Relaxed structures: P63/mmc WSe2(0001) on I41/amd BaCu2O2(100)

6 cells of WSe2(0001) on 1 of BaCu2O2(100), with [1-100] along [010]; the film is strained by +1.3% and −0.4% in the plane and +0.1% along its normal. The learned potential PET-MAD placed the film on the substrate, for up to three pairs of terminations. DFT then relaxed up to 6 Å on each side of the interface, with the rest of the substrate held and the rest of the film rigid, and the same atoms of each slab alone.

The strained slab of P63/mmc WSe2(0001) alone (48 Se and 24 W atoms), relaxed in r2SCAN+rVV10:
72
Lattice="5.6927 0 0 0 10.027 0 0 0 38.4" pbc="T T F"
Se 0.921 0.066 7.64
Se 3.767 1.737 7.64
Se 0.921 3.408 7.64
Se 3.767 5.079 7.64
Se 0.921 6.75 7.64
Se 3.767 8.421 7.64
W 2.825 0.065 9.299
W 5.671 1.737 9.299
W 2.825 3.408 9.299
W 5.671 5.079 9.299
W 2.825 6.75 9.299
W 5.671 8.421 9.299
Se 0.921 0.066 10.957
Se 3.768 1.737 10.957
Se 0.921 3.408 10.957
Se 3.768 5.079 10.957
Se 0.921 6.75 10.957
Se 3.768 8.421 10.957
Se 4.709 0.066 14.206
Se 1.862 1.737 14.206
Se 4.709 3.408 14.206
Se 1.862 5.079 14.206
Se 4.709 6.75 14.206
Se 1.862 8.421 14.206
W 2.804 0.066 15.868
W 5.65 1.737 15.868
W 2.804 3.409 15.868
W 5.65 5.08 15.868
W 2.804 6.751 15.868
W 5.65 8.422 15.868
Se 4.708 0.066 17.53
Se 1.862 1.738 17.53
Se 4.708 3.409 17.53
Se 1.862 5.08 17.53
Se 4.708 6.751 17.53
Se 1.862 8.422 17.53
Se 2.805 0.062 20.758
Se 5.651 1.734 20.758
Se 2.805 3.405 20.758
Se 5.651 5.076 20.758
Se 2.805 6.747 20.758
Se 5.651 8.418 20.758
W 4.71 0.062 22.419
W 1.864 1.733 22.419
W 4.71 3.404 22.419
W 1.864 5.075 22.419
W 4.71 6.747 22.419
W 1.864 8.418 22.419
Se 2.806 0.062 24.081
Se 5.652 1.733 24.081
Se 2.806 3.404 24.081
Se 5.652 5.075 24.081
Se 2.806 6.746 24.081
Se 5.652 8.417 24.081
Se 4.72 0.064 27.4
Se 1.874 1.735 27.4
Se 4.72 3.406 27.4
Se 1.874 5.077 27.4
Se 4.72 6.749 27.4
Se 1.874 8.42 27.4
W 2.815 0.065 29.055
W 5.661 1.736 29.055
W 2.815 3.408 29.055
W 5.661 5.079 29.055
W 2.815 6.75 29.055
W 5.661 8.421 29.055
Se 4.721 0.065 30.714
Se 1.875 1.736 30.714
Se 4.721 3.408 30.714
Se 1.875 5.079 30.714
Se 4.721 6.75 30.714
Se 1.875 8.421 30.714
